Relaxed surfaces of ScMn4N5 (C2/m)

Miller indices refer to the conventional cell with roughly a = 10.0 Å, b = 3.0 Å, c = 7.4 Å, beta = 119.5°. A slab's termination, or an adsorbate's site, needn't be the most stable one. Unless it was free, the lattice is the bulk crystal's, which may come from another functional.

A (31-2) slab (40 Mn, 50 N and 10 Sc atoms), relaxed in r2SCAN:
100
Lattice="9.54 0 0 -0.088 9.4529 0 0 0 23.5339" pbc="T T F"
N 3.722 2.848 7.449
N 8.448 7.574 7.449
Mn 9.491 0.078 7.45
Mn 2.786 0.943 7.487
N 7.671 0.977 7.502
Sc 5.691 1.927 7.477
Mn 8.567 2.856 7.513
Mn 1.856 3.755 7.496
N 6.627 3.88 7.524
Mn 4.677 4.805 7.45
N 2.857 5.704 7.502
Mn 7.512 5.67 7.487
Sc 0.877 6.654 7.477
Mn 3.753 7.583 7.513
Mn 6.582 8.482 7.496
N 1.813 8.606 7.524
N 0.884 1.888 7.567
N 9.438 4.686 7.597
N 5.61 6.614 7.567
N 4.624 9.412 7.597
Mn 7.588 1.031 9.604
Mn 0.863 1.888 9.638
N 5.733 1.971 9.636
Sc 3.741 2.878 9.62
N 1.759 3.789 9.628
Mn 6.629 3.852 9.624
Mn 9.434 4.675 9.63
Mn 2.774 5.758 9.604
Mn 5.589 6.615 9.638
N 0.919 6.697 9.636
Sc 8.467 7.605 9.62
N 6.485 8.515 9.628
Mn 1.815 8.578 9.624
Mn 4.62 9.401 9.63
N 9.503 0.11 9.728
N 2.83 0.893 9.726
N 8.499 2.86 9.718
N 4.689 4.837 9.728
N 7.556 5.619 9.726
N 3.685 7.586 9.718
N 4.655 0.008 11.698
N 9.381 4.734 11.698
Mn 9.523 0.079 11.773
Mn 2.796 0.911 11.782
N 7.562 1.07 11.767
N 0.898 1.848 11.767
Mn 5.664 2.008 11.752
Mn 8.477 2.839 11.761
N 3.805 2.91 11.836
Sc 1.823 3.822 11.767
N 6.593 3.822 11.767
Mn 4.709 4.805 11.773
Mn 7.522 5.637 11.782
N 2.748 5.796 11.767
N 5.624 6.575 11.767
Mn 0.85 6.734 11.752
Mn 3.663 7.566 11.761
N 8.531 7.637 11.836
N 1.779 8.549 11.767
Sc 6.549 8.549 11.767
N 9.501 0.058 13.816
N 5.63 2.025 13.808
N 8.497 2.808 13.806
N 4.687 4.785 13.816
N 0.816 6.752 13.808
N 3.683 7.534 13.806
Sc 4.719 0.04 13.914
N 2.726 0.947 13.898
Mn 7.597 1.03 13.896
Mn 0.872 1.887 13.93
Mn 3.752 2.97 13.904
Mn 6.556 3.793 13.909
N 1.887 3.856 13.906
Sc 9.445 4.766 13.914
N 7.452 5.674 13.898
Mn 2.783 5.756 13.896
Mn 5.598 6.613 13.93
Mn 8.478 7.696 13.904
Mn 1.742 8.519 13.909
N 6.613 8.582 13.906
N 3.748 2.959 15.937
N 8.474 7.685 15.937
Mn 9.433 0.062 16.02
N 7.576 1.03 15.967
N 0.789 1.941 16.032
Mn 5.674 1.975 16.047
N 6.559 3.765 16.01
Mn 1.79 3.889 16.038
Mn 4.619 4.788 16.02
N 2.762 5.757 15.967
Mn 0.86 6.701 16.047
N 5.515 6.667 16.032
N 1.745 8.492 16.01
Mn 6.516 8.616 16.038
N 4.737 0.07 16.085
Sc 2.769 0.991 16.057
Mn 8.508 2.84 16.084
N 9.463 4.797 16.085
Sc 7.495 5.717 16.057
Mn 3.694 7.566 16.084

A (101) slab (24 Mn, 30 N and 6 Sc atoms), relaxed in r2SCAN:
60
Lattice="3.0336 0 0 0 15.0566 0 0 0 25.581" pbc="T T F"
N 0 0.034 7.473
Mn 1.517 1.485 7.485
N 0 2.925 7.503
Sc 1.517 4.503 7.541
N 0 12.07 7.53
Mn 1.517 13.54 7.475
N 0 6.119 7.58
Mn 1.517 7.558 7.626
N 0 8.985 7.598
Mn 1.517 10.562 7.568
N 1.517 4.512 9.625
Mn 0 6.06 9.642
Mn 0 9.053 9.595
N 1.517 10.593 9.617
Mn 0 12.056 9.575
Sc 0 15.03 9.643
N 1.517 1.548 9.737
Mn 0 2.968 9.651
N 1.517 7.55 9.695
N 1.517 13.461 9.677
N 0 6.088 11.634
N 0 2.998 11.715
Mn 1.517 4.5 11.666
Mn 1.517 7.559 11.681
N 0 8.973 11.737
Mn 1.517 1.523 11.766
Sc 1.517 10.554 11.768
N 0 12.105 11.803
Mn 1.517 13.532 11.812
N 0 15.043 11.828
N 1.517 1.535 13.753
Mn 0 3.045 13.769
N 1.517 4.472 13.778
Sc 0 6.024 13.813
N 1.517 7.605 13.844
Mn 0 15.055 13.815
Mn 0 9.019 13.9
N 1.517 10.49 13.947
Mn 0 12.077 13.915
N 1.517 13.58 13.866
N 0 15.03 15.844
Sc 1.517 1.548 15.937
N 0 3.117 15.903
N 0 9.028 15.886
Mn 1.517 10.517 15.939
Mn 1.517 13.61 15.93
Mn 1.517 4.521 16.006
N 0 5.985 15.964
Mn 1.517 7.524 15.986
N 0 12.066 15.955
Mn 0 6.016 18.013
N 1.517 7.592 17.983
Mn 0 9.02 17.956
N 1.517 10.459 18.001
Sc 0 12.075 18.04
Mn 0 0.036 18.096
N 1.517 1.487 18.107
Mn 0 3.038 18.106
N 1.517 4.508 18.052
N 1.517 13.653 18.078

A (201) slab (32 Mn, 40 N and 8 Sc atoms), relaxed in r2SCAN:
80
Lattice="3.0336 0 0 0 21.5076 0 0 0 26.7157" pbc="T T F"
N 1.517 20.459 7.666
Mn 1.517 8.368 7.958
Mn 0 19.406 7.96
N 0 7.023 8.1
N 1.517 17.828 8.201
Mn 1.517 5.636 8.463
Mn 0 16.491 8.481
N 0 4.283 8.703
N 1.517 15.084 8.707
Sc 1.517 2.737 8.979
Sc 0 13.535 8.964
N 1.517 11.989 9.19
N 0 1.21 9.268
Mn 1.517 21.339 9.422
Mn 0 10.637 9.468
N 1.517 9.252 9.708
N 0 19.833 9.792
Mn 0 7.536 10.128
Mn 1.517 18.308 10.13
N 1.517 6.066 10.51
N 0 16.867 10.519
Mn 0 4.657 10.763
Mn 1.517 15.421 10.756
N 1.517 3.173 11.04
N 0 13.926 11.033
Mn 0 1.649 11.315
Mn 1.517 12.442 11.346
N 1.517 0.255 11.611
N 0 11.064 11.68
Sc 1.517 9.521 11.887
Sc 0 20.253 11.89
N 0 7.98 12.193
N 1.517 18.695 12.192
Mn 1.517 6.542 12.461
Mn 0 17.292 12.451
N 0 5.012 12.701
N 1.517 15.826 12.696
Mn 1.517 3.524 13.017
Mn 0 14.299 13.045
N 0 2.091 13.311
N 1.517 12.851 13.404
Mn 1.517 0.643 13.669
Mn 0 11.419 13.697
N 1.517 9.931 14.014
N 0 20.624 14.018
Mn 0 8.4 14.254
Mn 1.517 19.159 14.263
N 1.517 6.962 14.522
N 0 17.755 14.522
Sc 0 5.422 14.828
Sc 1.517 16.197 14.825
N 1.517 3.879 15.035
N 0 14.688 15.104
Mn 0 2.501 15.369
Mn 1.517 13.294 15.4
N 1.517 1.016 15.682
N 0 11.769 15.675
Mn 1.517 10.286 15.951
Mn 0 21.029 15.958
N 0 8.877 16.205
N 1.517 19.583 16.196
Mn 1.517 7.407 16.587
Mn 0 18.142 16.584
N 1.517 16.617 16.922
N 0 5.69 17.007
Mn 1.517 4.306 17.246
Mn 0 15.111 17.293
N 1.517 13.733 17.446
N 0 2.954 17.524
Sc 0 12.206 17.736
Sc 1.517 1.407 17.751
N 1.517 10.66 18.011
N 0 21.366 18.007
Mn 1.517 19.959 18.233
Mn 0 9.307 18.252
N 0 18.622 18.514
N 1.517 7.92 18.614
Mn 0 6.575 18.757
Mn 1.517 17.044 18.755
N 0 15.99 19.048
